Relaxed point defects in Ra9Sn4O17 (I-4)

Each is one defect in a periodic cell, named by the atoms that it adds and removes. Nearby atoms may have rearranged, and its site needn't be the most stable one. Unless it was free, the lattice is the bulk crystal's, which may come from another functional.

One interstitial O atom (O35Ra18Sn8, net moment 2 μB), relaxed in r2SCAN with the lattice free:
61
Lattice="0 0 8.4123 8.0217 -8.0208 2.1029 16.0438 0.0005 21.0302" pbc="T T T"
Ra 8.047 -7.983 4.249
Ra 5.731 -4.619 4.246
O 4.121 -2.229 4.258
Sn 2.962 -0.498 4.251
O 7.372 -3.36 6.336
Ra 5.707 -1.092 6.343
O 9.77 -6.787 6.357
O 6.837 -6.251 6.365
Sn 8.58 -5.047 6.359
O 2.91 -0.49 6.357
O 4.156 -2.211 8.441
Ra 8.049 -7.984 8.461
O 8.57 -5.077 8.459
Ra 5.711 -4.626 8.465
Sn 2.975 -0.491 8.46
O 12.679 -7.302 10.548
O 9.783 -6.771 10.558
O 6.85 -6.259 10.553
Sn 8.579 -5.035 10.556
O 10.296 -3.852 10.578
O 7.363 -3.357 10.574
Ra 5.813 -1.014 10.594
O 2.932 -0.483 10.56
Ra 11.415 -5.666 12.661
O 8.574 -5.1 12.663
Ra 9.182 -2.303 12.678
O 16.068 -7.985 14.241
O 12.666 -7.304 14.787
Ra 14.938 -5.642 14.781
O 10.315 -3.891 14.762
Ra 12.705 -2.278 14.773
Ra 9.095 -2.196 16.836
Ra 11.403 -5.647 16.873
O 13.805 -4.057 16.87
O 11.441 -0.644 16.855
O 16.072 -7.982 17.392
Ra 15.019 -5.75 18.941
O 15.552 -2.869 18.974
Ra 12.713 -2.299 18.967
O 16.067 -7.987 20.023
O 21.182 -7.463 21.076
Ra 18.303 -6.938 21.109
O 16.751 -4.592 21.091
O 13.82 -4.092 21.088
Sn 15.54 -2.911 21.074
O 17.28 -1.692 21.08
O 14.341 -1.172 21.067
O 11.448 -0.64 21.097
Sn 21.155 -7.452 23.174
O 19.998 -5.718 23.18
Ra 18.405 -3.316 23.175
O 15.539 -2.845 23.178
O 21.211 -7.455 25.283
Ra 18.412 -6.847 25.268
O 16.748 -4.582 25.262
Sn 15.536 -2.898 25.284
O 17.268 -1.689 25.28
O 14.341 -1.161 25.291
Sn 21.143 -7.45 27.391
O 19.961 -5.733 27.373
Ra 18.387 -3.329 27.391
